Relaxed structures: amorphous SiO2/HfO2 with an oxide layer of 50% Ho and 50% Mo

Each slab has the added oxide between SiO2 below and HfO2 above. Learned potentials melted, quenched and relaxed it. DFT then relaxed only its middle, for up to 12 steps.

A slab (Hf24Ho4Mo4O114Si24), relaxed in r2SCAN:
170
Lattice="10.5 0 0 0 10.5 0 0 0 30" pbc="T T F"
O 1.272 0.677 5.345
O 3.287 2.171 5.312
O 3.533 9.895 5.256
O 3.229 7.18 5.606
O 9.991 2.781 5.699
O 2.45 4.68 5.823
Si 2.821 0.724 5.859
O 9.232 0.253 6.048
O 5.011 3.895 6
Si 0.002 1.269 6.106
O 7.404 2.807 6.155
Si 3.462 3.5 6.219
Si 3.416 8.642 6.287
Si 2.376 6.126 6.517
Si 8.826 3.444 6.627
O 8.62 5.064 6.726
O 0.836 6.633 6.679
Si 6.089 3.212 7.003
O 1.993 8.897 7.083
O 4.726 8.61 7.22
O 7.237 9.408 7.174
Si 8.752 9.887 7.348
O 6.768 6.92 7.419
O 3.221 0.674 7.465
O 9.786 8.64 7.52
Si 0.744 7.982 7.609
O 0.48 1.343 7.666
O 5.498 1.942 7.825
O 3.233 3.182 7.818
Si 7.53 5.58 7.842
Si 6.188 8.374 7.838
O 3.021 6.167 8.032
O 6.457 4.384 8.055
O 9.069 2.975 8.169
Si 3.953 1.817 8.367
O 8.807 0.345 8.667
Si 9.789 1.639 8.726
O 1.118 7.546 9.146
O 8.293 5.908 9.224
Si 2.441 6.656 9.466
O 6.001 8.586 9.459
O 4.024 1.663 9.95
O 10.434 1.907 10.142
O 3.699 7.428 10.088
O 2.102 5.535 10.587
Si 4.792 8.469 10.561
Si 8.256 6.255 10.801
O 3.968 9.794 10.879
Si 4.592 0.767 11.207
O 8.402 7.787 11.163
O 6.147 0.536 11.444
O 6.821 5.705 11.425
O 9.377 5.297 11.505
Si 10.155 1.543 11.691
O 9.473 0.141 11.873
Ho 7.714 9.615 11.948
Si 2.761 5.232 12.032
O 4.321 5.582 12.048
O 5.528 7.935 11.966
O 9.167 2.714 12.247
Si 5.683 6.336 12.348
O 1.109 1.598 12.385
O 2.66 3.683 12.37
O 3.828 1.382 12.505
Si 9.303 4.234 12.703
Si 2.491 2.192 12.898
O 2.071 6.05 13.257
O 0.148 4.32 13.586
O 8.094 4.625 13.696
O 2.11 10.028 13.667
O 5.973 6.127 13.979
O 8.262 9.45 14.193
Si 0.897 5.56 14.273
O 7.844 1.472 14.596
O 2.41 2.162 14.56
Si 6.959 5.018 14.713
O 0.014 6.782 14.778
O 6.155 3.611 15.134
Mo 2.149 0.058 15.248
O 0.107 0.37 15.222
O 4.079 10.107 15.171
Mo 9.04 10.131 15.592
O 1.512 4.96 15.694
Mo 7.291 2.347 15.964
O 7.306 5.656 16.154
O 6.415 8.859 16.209
O 1.724 9.132 16.198
Hf 2.677 3.43 16.297
O 8.607 3.456 16.263
O 5.802 1.121 16.506
O 9.384 8.729 16.626
Mo 5.114 9.933 16.625
Ho 0.644 7.224 16.708
O 2.876 1.309 16.823
Ho 5.493 6.687 16.816
O 8.418 0.827 16.876
O 3.983 4.827 16.86
O 4.035 8.366 17.081
O 1.993 3.36 18.178
Ho 8.351 4.759 18.197
O 7.111 2.754 18.261
O 7.128 6.882 18.421
O 2.044 6.658 18.468
O 9.844 6.668 18.459
O 4.704 10.265 18.526
O 9.705 2.997 18.692
O 7.315 10.002 18.719
O 4.421 3.059 18.816
O 4.596 6.549 18.821
O 2.207 10.026 18.832
O 9.845 10.075 18.829
Hf 3.211 1.367 18.889
Hf 8.538 1.281 18.993
Hf 3.355 4.869 18.972
Hf 8.504 8.371 19.016
Hf 3.235 8.312 19.058
O 7.049 4.769 20.001
Hf 5.945 3.042 20.117
O 1.75 1.525 20.23
Hf 0.514 3.193 20.17
Hf 0.591 6.528 20.176
Hf 6.059 6.532 20.23
Hf 0.722 10.11 20.239
Hf 5.971 10.1 20.238
O 1.825 4.829 20.309
O 7.097 1.361 20.459
O 1.761 8.233 20.479
O 7.113 8.294 20.543
O 4.524 1.221 20.606
O 9.815 4.89 20.646
O 9.759 8.239 20.636
O 4.553 8.436 20.593
O 9.796 1.343 20.686
O 4.584 4.829 20.662
O 0.448 3.074 22.322
O 5.695 3.079 22.306
O 0.447 6.576 22.322
O 5.696 6.58 22.302
O 0.446 10.072 22.319
O 5.694 10.082 22.305
O 3.17 3.079 22.504
O 8.421 3.082 22.51
O 3.167 6.579 22.499
O 8.423 6.583 22.511
O 3.167 10.076 22.5
O 8.419 10.085 22.512
Hf 4.287 1.328 22.786
Hf 9.538 1.332 22.806
Hf 4.286 4.831 22.786
Hf 9.538 4.832 22.806
Hf 4.286 8.329 22.784
Hf 9.537 8.334 22.805
Hf 1.707 3.075 23.901
Hf 6.948 3.083 23.893
Hf 1.706 6.576 23.901
Hf 6.948 6.583 23.891
Hf 1.705 10.074 23.899
Hf 6.946 10.084 23.894
O 0.415 1.325 24.275
O 2.857 1.325 24.318
O 5.656 1.335 24.262
O 8.098 1.335 24.328
O 0.41 4.824 24.279
O 2.853 4.83 24.318
O 5.655 4.836 24.26
O 8.095 4.833 24.323
O 0.41 8.332 24.278
O 2.854 8.323 24.319
O 5.655 8.333 24.258
O 8.095 8.335 24.324

A slab (Hf24Ho4Mo4O114Si24), relaxed in r2SCAN:
170
Lattice="10.5 0 0 0 10.5 0 0 0 30" pbc="T T F"
O 6.418 1.572 5.317
O 6.151 4.342 5.343
O 4.098 6.416 5.318
O 1.29 6.825 5.363
O 8.534 3.008 5.49
O 9.166 7.465 5.463
O 7.341 9.453 5.624
O 0.769 2.7 5.889
Si 6.956 3.012 5.887
O 6.619 6.899 5.894
O 4.811 10.078 5.882
O 10.021 4.987 5.952
Si 5.498 5.743 5.951
Si 6.309 0.128 6.077
Si 10.364 6.546 6.093
Si 2.75 7.057 6.057
Si 7.791 7.989 6.177
O 2.642 0.963 6.347
Si 9.867 3.431 6.298
O 2.774 8.665 6.288
Si 3.431 10.082 6.711
Si 2.055 2.389 6.845
O 3.116 3.634 6.866
O 6.863 2.955 7.52
O 5.06 5.32 7.457
O 2.64 6.227 7.451
O 6.517 0.387 7.662
O 10.346 6.828 7.704
Si 3.524 4.917 7.81
O 8.091 8.083 7.785
O 9.66 3.035 7.872
O 3.594 10.123 8.317
O 1.585 2.335 8.404
Si 6.589 1.735 8.547
Si 9.029 7.041 8.624
O 8.13 5.674 8.798
O 5.12 2.121 9.131
Si 0.258 3.023 9.084
O 3.677 4.41 9.352
O 0.301 4.601 9.583
O 7.638 1.393 9.731
Si 3.307 9.549 9.823
Si 4.829 3.46 10.008
O 4.353 8.277 9.968
O 9.69 7.247 10.094
O 6.307 4.142 10.195
Si 7.326 5.393 10.235
O 1.803 9.204 10.204
O 0.016 2.146 10.382
Si 10.146 5.67 10.613
O 6.356 6.633 10.663
O 3.85 0.106 11.019
Si 4.946 7.328 11.14
O 8.681 5.166 11.184
Si 7.745 0.873 11.29
O 4.3 2.832 11.402
O 0.863 6.152 11.527
O 3.733 6.269 11.526
O 8.31 9.876 11.604
Ho 0.174 9.065 11.701
Si 4.63 1.304 11.845
O 6.216 0.96 11.856
Si 10.313 1.929 11.996
O 8.684 1.926 12.091
Si 2.297 6.423 12.293
O 0.516 0.549 12.39
O 5.277 8.223 12.451
O 0.407 3.281 12.736
O 2.127 7.946 12.79
O 4.089 1.062 13.34
Ho 3.649 9.418 13.331
O 2.209 5.216 13.386
O 9.743 8.075 13.431
Ho 7.278 8.818 13.488
Si 0.886 4.371 13.807
O 7.661 6.734 13.918
O 10.184 5.455 14.231
Si 9.199 6.827 14.291
O 5.449 9.844 14.548
O 9.335 1.489 14.713
O 6.587 1.974 14.866
Mo 5.237 1.059 15.259
O 1.165 3.82 15.299
O 2.752 9.314 15.406
O 3.875 2.212 15.507
O 7.847 9.132 15.561
O 9.411 6.947 15.974
Mo 9.361 1.849 16.36
Hf 0.083 5.298 16.548
O 1.51 6.993 16.515
O 9.339 3.683 16.639
Ho 2.309 2.662 16.789
O 0.514 1.157 16.933
Mo 2.607 8.331 16.855
O 5.311 0.606 17.039
O 8.103 0.975 17.146
O 6.146 4.276 17.124
Hf 8.438 8.376 17.146
O 4.172 7.674 17.21
O 1.573 4.515 17.71
O 7.556 6.792 18.227
O 2.026 9.43 18.225
O 4.098 2.931 18.448
O 9.68 9.382 18.49
O 9.902 5.509 18.561
O 7.071 9.229 18.57
Mo 5.631 3.991 18.681
O 1.693 2.18 18.905
O 4.81 5.72 18.933
Hf 0.516 0.431 19.034
Hf 5.912 0.386 18.952
O 6.551 2.336 18.994
O 9.652 2.21 19.059
Hf 5.819 7.582 19.108
O 4.631 9.282 19.151
Hf 0.445 3.86 19.279
O 7.158 4.413 19.91
O 2.122 7.286 19.927
Hf 8.553 6.021 20.074
Hf 3.203 2.274 20.322
Hf 8.129 2.478 20.31
Hf 3.015 9.025 20.276
Hf 8.527 9.256 20.289
O 2.062 0.306 20.409
O 7.414 0.521 20.4
Hf 3.264 5.734 20.359
O 1.954 4.153 20.536
O 4.652 0.88 20.588
O 7.159 7.565 20.59
O 9.715 7.564 20.735
O 9.938 0.256 20.75
O 4.513 3.928 20.768
O 9.562 4.125 20.787
O 4.499 7.44 20.806
O 3.348 2.279 22.395
O 8.598 2.279 22.398
O 3.348 5.781 22.395
O 8.598 5.78 22.397
O 3.348 9.279 22.395
O 8.598 9.277 22.397
O 0.625 2.276 22.597
O 5.877 2.278 22.593
O 0.625 5.776 22.596
O 5.877 5.777 22.592
O 0.626 9.276 22.594
O 5.876 9.278 22.591
Hf 4.765 0.529 22.879
Hf 10.015 0.524 22.882
Hf 4.764 4.029 22.878
Hf 10.013 4.025 22.883
Hf 4.764 7.528 22.877
Hf 10.013 7.525 22.883
Hf 2.101 2.275 23.982
Hf 7.35 2.277 23.983
Hf 2.101 5.775 23.982
Hf 7.351 5.777 23.983
Hf 2.102 9.274 23.981
Hf 7.349 9.277 23.982
O 0.956 0.524 24.407
O 3.398 0.527 24.352
O 6.205 0.528 24.404
O 8.647 0.526 24.355
O 0.956 4.026 24.41
O 3.396 4.027 24.35
O 6.205 4.029 24.406
O 8.646 4.029 24.356
O 0.957 7.525 24.407
O 3.397 7.528 24.353
O 6.206 7.528 24.404
O 8.647 7.528 24.357

A slab (Hf24Ho4Mo4O114Si24), relaxed in r2SCAN:
170
Lattice="10.5 0 0 0 10.5 0 0 0 30" pbc="T T F"
O 2.559 4.74 5.186
O 4.433 6.752 5.199
O 5.259 4.156 5.255
O 10.474 4.151 5.522
Si 4.066 5.213 5.633
O 2.59 8.597 5.632
O 5.955 1.586 5.74
O 5.133 9.379 5.695
O 7.864 3.404 5.933
O 10.284 9.016 5.91
Si 4.122 8.143 6.038
Si 6.244 3.152 6.12
Si 1.242 4.993 6.137
O 0.971 6.608 6.168
O 7.634 10.082 6.196
Si 1.165 8.214 6.34
Si 6.064 0.06 6.354
Si 9.262 3.897 6.597
Si 8.955 9.348 6.836
O 3.843 5.244 7.232
O 9.126 5.378 7.239
O 8.441 7.936 7.409
O 4.256 7.725 7.636
O 5.896 3.523 7.665
O 1.379 4.453 7.689
O 9.848 2.943 7.812
O 5.434 0.229 7.853
O 1.408 8.662 7.873
O 6.817 6.023 8.013
O 9.446 10.3 8.05
Si 8.358 6.497 8.089
Si 3.867 6.323 8.426
Si 6.134 4.733 8.727
Si 0.545 3.571 8.786
Si 0.029 0.378 9.299
Si 6.143 0.446 9.365
O 0.793 1.924 9.351
O 4.814 5.475 9.403
O 2.704 7.064 9.374
Si 1.567 8.278 9.419
O 7.172 1.741 9.467
O 8.819 6.089 9.598
O 7.111 9.697 9.773
O 1.306 9.911 9.829
O 6.848 4.259 10.026
O 0.378 4.52 10.038
O 0.457 7.572 10.336
O 9.467 0.283 10.522
O 5.061 0.659 10.573
Si 7.37 2.873 10.63
Si 9.425 4.961 10.639
O 8.848 3.464 10.99
Si 8.219 9.835 10.988
O 8.704 8.343 11.358
Si 10.001 7.448 11.635
O 2.373 5.685 11.74
O 6.457 2.502 11.877
O 9.625 5.883 11.935
Si 5.179 1.479 12.018
O 3.838 2.347 12.248
O 7.576 0.005 12.287
Ho 1.772 1.671 12.533
O 10.136 1.62 12.956
O 0.302 7.893 12.952
Mo 2.873 6.087 13.29
O 5.351 0.778 13.471
O 3.26 7.885 13.452
O 2.392 10.422 13.458
O 4.147 5.019 13.698
O 6.308 8.534 13.744
Mo 6.983 10.035 14.089
O 2.011 2.952 14.206
Si 2.684 9.166 14.374
O 7.719 1.759 14.519
O 1.392 6.006 14.467
Si 0.418 7.409 14.502
Mo 9.44 1.969 14.553
Ho 4.194 2.81 14.586
O 8.512 9.669 14.87
O 9.855 3.637 15.017
O 1.344 8.582 15.133
O 9.552 7.118 15.223
O 5.787 4.097 15.485
O 3.74 9.375 15.571
O 10.216 0.956 15.774
O 6.205 10.404 15.804
Hf 1.238 3.942 15.963
O 4.108 1.353 16.425
O 3.248 3.903 16.376
Si 4.721 10.349 16.389
Mo 5.704 5.021 16.975
O 0.334 5.314 17.021
O 4.663 6.418 16.962
Hf 9.28 6.475 17.113
Ho 9.51 9.828 17.1
O 7.425 5.497 17.2
O 1.251 2.603 17.388
O 8.084 8.206 17.637
O 0.133 8.074 17.715
O 4.872 9.663 17.884
Hf 3.381 2.634 17.986
O 5.153 3.914 18.307
O 9.713 0.741 18.844
O 2.431 1.125 19.084
O 5.405 1.433 19.13
Ho 3.805 7.753 19.168
O 9.366 3.533 19.293
O 2.134 6.385 19.253
O 9.23 6.361 19.267
Si 5.479 10.32 19.297
Hf 0.55 2.539 19.386
O 2.385 3.674 19.375
O 5.868 6.985 19.353
Hf 0.541 7.634 19.649
Hf 7.692 7.886 19.552
O 6.986 9.824 19.656
O 1.949 8.946 20.041
O 4.396 9.642 20.294
O 9.384 8.854 20.36
Hf 9.098 0.301 20.682
O 7.141 4.131 20.733
Hf 9.236 4.881 20.744
Hf 2.595 0.192 20.778
Hf 5.772 2.554 20.807
Hf 2.325 5.074 20.81
O 4.444 4.116 20.916
Hf 5.771 5.651 20.889
O 0.573 3.934 21.038
O 0.509 1.136 21.121
O 3.939 6.634 21.215
O 7.525 1.476 21.283
O 0.502 6.441 21.298
O 7.593 6.649 21.298
O 4.057 1.516 21.384
O 2.288 0.113 22.945
O 5.786 0.114 22.945
O 9.29 0.114 22.946
O 2.286 5.364 22.944
O 5.788 5.365 22.944
O 9.289 5.364 22.943
O 2.288 2.639 23.137
O 5.788 2.639 23.14
O 9.285 2.64 23.137
O 2.287 7.891 23.136
O 5.788 7.891 23.139
O 9.287 7.89 23.137
Hf 0.536 1.524 23.427
Hf 4.037 1.524 23.428
Hf 7.536 1.525 23.429
Hf 0.536 6.775 23.426
Hf 4.037 6.775 23.426
Hf 7.537 6.775 23.427
Hf 2.288 4.11 24.527
Hf 5.788 4.111 24.527
Hf 9.287 4.111 24.527
Hf 2.288 9.36 24.528
Hf 5.788 9.361 24.529
Hf 9.289 9.36 24.529
O 0.538 0.155 24.903
O 4.037 0.154 24.904
O 7.537 0.153 24.902
O 0.536 5.405 24.9
O 4.036 5.405 24.9
O 7.539 5.404 24.9
O 0.537 2.963 24.95
O 4.037 2.963 24.953
O 7.537 2.963 24.956
O 0.538 8.212 24.952
O 4.036 8.213 24.952
O 7.538 8.212 24.954

A slab (Hf24Ho4Mo4O114Si24), relaxed in r2SCAN:
170
Lattice="10.5 0 0 0 10.5 0 0 0 30" pbc="T T F"
O 8.712 0.802 5.282
O 3.571 0.845 5.449
O 0.924 1.578 5.397
O 3.072 6.178 5.438
O 9.361 3.34 5.524
O 2.744 3.464 5.538
O 8.337 8.736 5.723
O 6.132 10.405 5.68
O 0.664 5.128 5.845
Si 9.87 1.815 5.862
O 8.807 6.131 5.934
O 4.128 8.732 5.908
Si 2.43 1.911 5.966
Si 7.721 10.218 6.026
Si 2.249 4.91 6.086
Si 4.583 10.281 6.207
Si 9.651 4.77 6.268
Si 3.612 7.319 6.494
Si 8.448 7.494 6.764
O 4.711 6.505 7.372
O 9.931 1.533 7.465
O 7.008 7.413 7.458
O 2.352 7.602 7.504
O 2.51 1.845 7.593
O 7.852 10.403 7.638
O 2.392 4.998 7.711
O 4.439 0.126 7.81
O 9.295 4.494 7.84
O 9.434 7.773 8.042
O 7.606 2.42 8.134
O 6.715 4.896 8.222
Si 6.062 6.389 8.233
Si 8.604 1.15 8.319
Si 2.115 6.365 8.543
Si 3.667 1.329 8.612
Si 7.96 3.932 8.593
O 4.771 2.489 8.988
O 0.726 6.587 9.296
Si 9.902 7.466 9.534
O 5.769 6.822 9.736
O 8.971 0.778 9.828
O 3.153 6.481 9.825
O 2.883 0.815 9.969
O 8.358 3.982 10.139
O 10.036 8.883 10.303
O 8.855 6.551 10.368
Si 5.031 3.005 10.511
O 4.661 4.537 10.522
Si 4.539 6.15 10.57
Si 9.402 10.217 10.963
Si 9.106 5.082 11.068
O 6.373 2.595 11.286
O 0.115 4.79 11.386
Si 2.77 1.227 11.546
O 4.083 2.209 11.648
O 0.033 0.372 11.9
O 1.611 2.285 12.032
O 8.167 10.005 11.982
O 4.927 6.579 12.057
O 8.189 5.134 12.441
O 2.785 -0.001 12.606
Si 0.377 1.576 12.902
O 5.564 0.094 12.964
Mo 5.779 1.816 13.023
Hf 6.65 6.374 13.093
O 9.842 2.739 13.217
Ho 1.013 4.534 13.26
O 7.029 8.27 13.426
O 9.673 8.499 13.405
Si 8.293 9.319 13.466
O 7.407 2.011 13.662
O 6.078 4.411 13.716
O 0.905 6.532 13.699
O 3.165 4.447 13.837
Hf 8.243 3.799 14.246
Si 2.245 10.322 14.205
O 1.096 1.002 14.251
O 4.734 2.311 14.31
Si 0.294 7.817 14.371
O 1.483 8.934 14.534
O 5.247 6.661 14.578
Mo 4.584 4.964 14.732
O 8.01 10.124 14.822
O 7.892 5.92 14.88
Ho 5.59 9.349 14.871
O 10.071 4.315 15.023
O 3.559 10.411 15.152
O 3.136 6.156 15.791
O 9.964 7.437 15.758
O 7.711 3.11 16.041
Si 8.611 6.618 16.201
O 5.966 0.368 16.319
O 4.962 4.349 16.312
O 4.837 8.217 16.619
O 10.152 1.977 16.706
Ho 8.036 0.939 16.799
Mo 10.276 3.817 16.843
O 1.411 4.176 16.843
O 7.553 7.609 16.96
Hf 4.192 0.936 17.131
O 8.902 5.274 17.147
Mo 3.453 7.094 17.22
O 2.243 1.142 17.297
O 2.151 8.301 17.361
Ho 6.677 3.996 17.827
O 4.758 2.553 18.266
Hf 6.307 8.533 18.297
O 2.828 5.964 18.535
O 4.512 9.99 18.495
O 10.024 10.084 18.479
Hf 0.861 1.409 18.624
O 5.053 6.849 18.563
O 7.376 10.233 18.604
O 7.726 2.385 18.677
O 10.238 3.357 18.718
O 10.211 6.902 18.715
Hf 0.82 8.487 18.984
O 7.654 4.906 19.618
O 2.045 2.596 19.718
O 1.731 10.376 19.674
O 7.564 8.046 19.837
Hf 3.862 2.907 20.082
Hf 8.848 3.232 20.148
Hf 8.901 6.471 20.11
Hf 8.727 9.956 20.076
Hf 3.848 6.592 20.213
O 2.392 8.027 20.183
Hf 3.546 9.883 20.276
O 9.668 1.288 20.564
O 4.581 4.736 20.641
O 4.561 1.167 20.732
O 4.861 8.324 20.709
O 10.02 8.447 20.696
O 9.959 4.849 20.793
O 3.505 3.028 22.338
O 8.759 3.046 22.337
O 3.51 6.517 22.344
O 8.762 6.546 22.336
O 3.504 10.041 22.347
O 8.757 10.035 22.345
O 0.782 3.039 22.539
O 6.034 3.037 22.525
O 0.789 6.54 22.536
O 6.035 6.534 22.527
O 6.029 10.038 22.541
O 0.783 10.037 22.552
Hf 4.913 1.289 22.827
Hf 10.17 1.289 22.83
Hf 4.914 4.784 22.822
Hf 10.169 4.792 22.823
Hf 4.921 8.283 22.825
Hf 10.17 8.287 22.834
Hf 2.254 3.035 23.926
Hf 7.498 3.042 23.918
Hf 2.253 6.531 23.928
Hf 7.503 6.537 23.918
Hf 2.254 10.035 23.935
Hf 7.501 10.039 23.926
O 3.544 1.288 24.304
O 8.79 1.296 24.292
O 3.543 4.775 24.298
O 6.349 4.788 24.347
O 8.79 4.796 24.288
O 3.545 8.279 24.292
O 6.354 8.285 24.349
O 8.793 8.288 24.301
O 1.103 1.29 24.36
O 6.351 1.294 24.351
O 1.1 4.79 24.356
O 1.105 8.282 24.365

A slab (Hf24Ho4Mo4O114Si24), relaxed in r2SCAN:
170
Lattice="10.5 0 0 0 10.5 0 0 0 30" pbc="T T F"
O 4.519 5.859 5.201
O 6.736 7.377 5.34
O 4.384 8.617 5.303
O 4.951 3.143 5.535
O 5.227 0.574 5.737
O 8.844 5.83 5.678
Si 5.155 7.275 5.724
O 8.979 3.137 5.877
O 2.621 10.382 5.99
O 0.638 4.596 6.134
Si 4.517 4.554 6.192
Si 4.161 9.939 6.209
Si 8.043 7.101 6.275
O 9.036 8.365 6.337
O 8.569 0.456 6.383
O 1.422 2.11 6.445
Si 9.541 4.578 6.394
Si 5.426 1.963 6.552
Si 8.461 1.982 6.899
O 3.075 4.313 6.885
Si 1.598 0.597 7.025
Si 1.624 3.633 6.999
O 6.899 2.22 7.118
Si 9.264 9.726 7.173
O 0.322 10.137 7.218
O 5.689 4.797 7.299
O 5.017 7.252 7.35
O 7.51 6.721 7.772
O 4.37 9.854 7.849
O 4.508 1.939 7.906
O 9.303 4.631 8.027
Si 6.006 6.187 8.071
O 9.339 2.092 8.28
O 2.257 0.732 8.504
O 1.1 3.578 8.552
O 1.946 7.254 8.56
O 8.564 9.489 8.641
Si 3.866 0.668 8.69
Si 10.008 3.449 8.912
O 5.648 6.122 9.626
O 10.342 7.601 10.136
Mo 1.657 7.497 10.189
Si 8.127 9.749 10.164
O 4.268 0.554 10.263
O 7.282 0.564 10.31
O 2.623 9.085 10.388
O 9.714 3.588 10.466
O 7.304 8.409 10.679
O 6.128 3.78 10.785
O 1.995 5.848 10.926
Si 5.787 5.291 11.007
O 9.434 9.747 11.195
Si 3.478 10.094 11.327
O 2.656 3.348 11.539
Ho 6.679 1.981 11.685
Si 10.073 8.341 11.671
O 4.366 5.421 11.813
Si 2.864 4.907 11.91
Si 9.799 3.146 12.044
O 6.814 6.12 11.964
O 0.452 1.957 12.088
Si 7.411 7.595 12.071
O 1.037 8.185 12.238
O 2.764 0.696 12.319
O 4.351 9.126 12.282
Si 1.977 2.172 12.469
O 8.986 7.475 12.517
O 8.436 2.557 12.585
O 10.345 4.391 12.902
O 5.713 0.6 13.134
O 6.71 8.471 13.255
Si 5.509 9.51 13.381
O 2.49 5.187 13.514
O 2.363 2.533 13.982
O 4.92 3.284 14.006
Ho 3.988 1.196 14.477
Ho 0.236 5.512 14.567
Mo 3.788 4.401 14.734
O 4.907 9.558 14.903
O 4.715 5.728 15.188
O 8.857 6.022 15.658
O 2.609 0.549 16.102
O 1.789 6.313 16.108
O 5.291 1.669 16.23
O 0.431 4.08 16.17
O 6.76 7.885 16.222
O 8.014 2.604 16.293
O 3.214 3.65 16.299
O 0.983 8.881 16.336
O 0.01 0.949 16.694
O 3.494 8.19 16.848
Si 1.241 10.439 16.774
Mo 7.81 6.642 16.938
Si 1.974 7.72 16.918
Hf 5.216 9.055 16.877
O 7.113 0.011 17.114
Mo 6.813 1.712 17.249
Hf 9.921 2.816 17.247
Hf 2.063 4.897 17.69
O 6.707 5.509 17.675
Ho 3.475 1.659 17.805
O 3.935 5.229 18.23
O 8.737 7.466 18.223
O 1.528 2.873 18.311
O 1.759 10.319 18.335
O 4.758 10.392 18.343
O 9.347 4.368 18.423
O 1.619 7.184 18.432
O 5.58 2.555 18.53
O 8.319 1.927 18.721
O 5.51 8.012 18.764
Hf 5.186 6.174 19.436
O 1.629 4.936 19.703
O 8.8 9.843 19.76
O 3.126 1.405 20.043
Hf 8.756 4.744 20.216
O 7.298 6.205 20.195
Hf 5.293 9.583 20.152
Hf 8.655 7.887 20.273
Hf 1.689 10.287 20.279
Hf 1.675 3.001 20.385
O 6.397 0.796 20.542
Hf 8.655 1.067 20.456
O 0.292 1.194 20.476
Hf 5.301 2.516 20.513
O 9.999 6.317 20.53
O 3.623 6.629 20.509
Hf 1.617 6.805 20.45
O 0.423 8.723 20.797
O 6.981 3.569 20.896
O 3.427 9.298 20.893
O 3.618 3.643 20.971
O 10.298 3.615 21.017
O 6.896 8.719 20.989
O 1.734 2.28 22.584
O 5.226 2.278 22.585
O 8.721 2.277 22.586
O 1.73 7.536 22.559
O 5.224 7.531 22.563
O 8.722 7.533 22.56
O 1.73 4.806 22.769
O 5.226 4.804 22.779
O 8.727 4.803 22.775
O 1.733 10.063 22.757
O 5.235 10.061 22.76
O 8.73 10.061 22.758
Hf 3.482 8.944 23.039
Hf 6.981 8.943 23.042
Hf 10.481 8.946 23.038
Hf 3.478 3.688 23.071
Hf 6.976 3.69 23.073
Hf 10.479 3.692 23.067
Hf 1.73 6.284 24.148
Hf 1.734 1.022 24.162
Hf 5.233 1.022 24.164
Hf 8.731 1.022 24.163
Hf 5.226 6.284 24.155
Hf 8.728 6.284 24.15
O 3.48 2.316 24.546
O 6.975 2.318 24.547
O 10.48 2.317 24.537
O 3.476 7.576 24.517
O 6.975 7.576 24.518
O 10.477 7.576 24.509
O 3.475 5.134 24.592
O 6.978 5.137 24.59
O 10.48 5.136 24.584
O 3.484 10.372 24.576
O 6.985 10.373 24.581
O 10.482 10.374 24.576
